Computed properties of NiTa2Cl12 (P-1)

NiTa2Cl12 was modelled from NiTa2F12 (P-1; itself a constructed crystal) by replacing F by Cl.

Structure relaxed by r2SCAN+rVV10 in our DFT code. Also run on that structure: the hybrid HSE06 (our DFT code). Relaxed separately: rVV10 (our DFT code).

Computing times, on virtual CPUs of a shared AMD EPYC server
Method | k-points | One run
r2SCAN+rVV10 (our DFT code) | 5×4×2 | 1.9 min on 2 CPUs
r2SCAN+rVV10 (VASP) | 5×4×2 | not given
rVV10 (our DFT code) | 5×4×2 | 79 s on 2 CPUs
MS-PBEl (VASP) | 5×4×2 | not given
r2SCAN (our DFT code) | 5×4×2 | 62 s on 2 CPUs
HSE06 (our DFT code) | 3×3×1 | 1.8 min on 2 CPUs
PBEsol+DMFT (w2dynamics) | 6×6×4 | not given
One run is the wall time to compute the 15-atom cell from scratch, at fixed geometry with those k-points, plus any analysis of its bands, orbitals and charges, which differs between methods. DMFT's k-points and times are for primitive cells, which can have fewer atoms, and one run covers its bands and all the iterations of its loop.

The spins were started parallel, and another order may lie lower.

The crystal is triclinic, P-1 (No. 2), with a = 6.015 Å, b = 6.496 Å, c = 10.586 Å, α = 74.6°, β = 90.0°, γ = 62.6°. Its sites are Cl 2i (0.037, 0.263, 0.4372), 2i (0.023, 0.255, 0.1219), 2i (0.052, 0.255, 0.8030), 2i (0.455, 0.753, 0.0459), 2i (0.555, 0.248, 0.2876), 2i (0.534, 0.252, 0.6381); Ni 1a (0, 0, 0); Ta 2i (0.735, 0.493, 0.2553). Ta has 6 Cl at 2.26 to 2.47 Å; Ni has 6 Cl at 2.40 to 2.42 Å.

Property | r2SCAN+rVV10 | HSE06 | rVV10
Band gap (eV) | 2.19 | 3.55 | 1.24
Formation energy (eV/atom) | −1.511 | n/a | −1.390
Spin moment per atom (μB) | 0.13 | 0.13 | 0.13
Volume per atom (Å³) | 23.35 | n/a | 23.71
Bulk modulus (GPa) | n/a | n/a | 24
Shear modulus (GPa) | n/a | n/a | 15
Highest TO phonon at Γ (cm⁻¹) | n/a | n/a | 393

In r2SCAN+rVV10 the valence edge is mainly Cl p and Ni d; the conduction edge is mainly Ni d. Dynamical mean-field theory (PBEsol+DMFT in w2dynamics; U = 8.9 eV and J = 0.93 eV on Ni d; a static U of 4 eV on Cl p) describes the paramagnet at 600 K. Such results depend on U and J, and a gap is typically 0.6 eV off. The paramagnet is an insulator, whose states are 36% Ni d just below the gap and 0% just above. It has a gap of about 2.6 eV and unscreened d moments of up to 1.9 μB.

At 0 K, rVV10 finds no imaginary vibration at the zone centre.